Relaxed crystal structures

LiNiP (P4/nmm), relaxed in r2SCAN:
{"group": "P4/nmm", "origin": 2, "cell": {"a": 3.688, "c": 5.846}, "sites": [["Li", "2c", 0.25, 0.25, 0.3403], ["Ni", "2a", 0.75, 0.25, 0], ["P", "2c", 0.25, 0.25, 0.7812]]}

WP2 (C2/m), relaxed in r2SCAN:
{"group": "C2/m", "cell": {"a": 8.483, "b": 3.191, "c": 7.47, "beta": 119.25}, "sites": [["W", "4i", 0.3421, 0, 0.2934], ["P", "4i", 0.1001, 0, 0.401], ["P", "4i", 0.1385, 0.5, 0.0253]]}

Mo3SiP2 (P-6m2), relaxed in r2SCAN:
{"group": "P-6m2", "cell": {"a": 3.212, "c": 9.771}, "sites": [["Si", "1a", 0, 0, 0], ["P", "2g", 0, 0, 0.3348], ["Mo", "2h", "1/3", "2/3", 0.1733], ["Mo", "1d", "1/3", "2/3", 0.5]]}

Mo3SiP2 (P-62m), relaxed in r2SCAN:
{"group": "P-62m", "cell": {"a": 5.594, "c": 3.229}, "sites": [["Si", "1a", 0, 0, 0], ["P", "2c", "1/3", "2/3", 0], ["Mo", "3g", 0.3429, 0, 0.5]]}

W3SiP2 (P-62m), relaxed in r2SCAN:
{"group": "P-62m", "cell": {"a": 5.6, "c": 3.234}, "sites": [["Si", "1a", 0, 0, 0], ["P", "2c", "1/3", "2/3", 0], ["W", "3g", 0.3425, 0, 0.5]]}

NaPtP (P-6m2), relaxed in r2SCAN:
{"group": "P-6m2", "cell": {"a": 3.929, "c": 4.482}, "sites": [["Na", "1a", 0, 0, 0], ["Pt", "1d", "1/3", "2/3", 0.5], ["P", "1f", "2/3", "1/3", 0.5]]}

KPtP (P-6m2), relaxed in r2SCAN:
{"group": "P-6m2", "cell": {"a": 3.962, "c": 5.27}, "sites": [["K", "1a", 0, 0, 0], ["Pt", "1d", "1/3", "2/3", 0.5], ["P", "1f", "2/3", "1/3", 0.5]]}

NaPtP (P-6m2), relaxed in PBEsol:
{"group": "P-6m2", "cell": {"a": 3.919, "c": 4.479}, "sites": [["Na", "1a", 0, 0, 0], ["Pt", "1d", "1/3", "2/3", 0.5], ["P", "1f", "2/3", "1/3", 0.5]]}

ReSiP (I4mm), relaxed in r2SCAN:
{"group": "I4mm", "cell": {"a": 3.188, "c": 7.831}, "sites": [["Re", "2a", 0, 0, 0], ["Si", "2a", 0, 0, 0.3378], ["P", "2a", 0, 0, 0.6822]]}

OsSi2 (I4/mmm), no spin, relaxed in r2SCAN:
{"group": "I4/mmm", "cell": {"a": 3.283, "c": 7.414}, "sites": [["Os", "2a", 0, 0, 0], ["Si", "4e", 0, 0, 0.3373]]}

W3SiP2 (Amm2), relaxed in r2SCAN:
{"group": "Amm2", "cell": {"a": 3.241, "b": 3.224, "c": 16.804}, "sites": [["Si", "2a", 0, 0, 0], ["P", "2a", 0, 0, 0.3337], ["P", "2a", 0, 0, 0.6666], ["W", "2b", 0.5, 0, 0.1136], ["W", "2b", 0.5, 0, 0.4419], ["W", "2b", 0.5, 0, 0.7777]]}

W3SiP2 (P-6m2), no spin, relaxed in r2SCAN:
{"group": "P-6m2", "cell": {"a": 3.217, "c": 9.78}, "sites": [["Si", "1a", 0, 0, 0], ["P", "2g", 0, 0, 0.3351], ["W", "2h", "1/3", "2/3", 0.1728], ["W", "1d", "1/3", "2/3", 0.5]]}
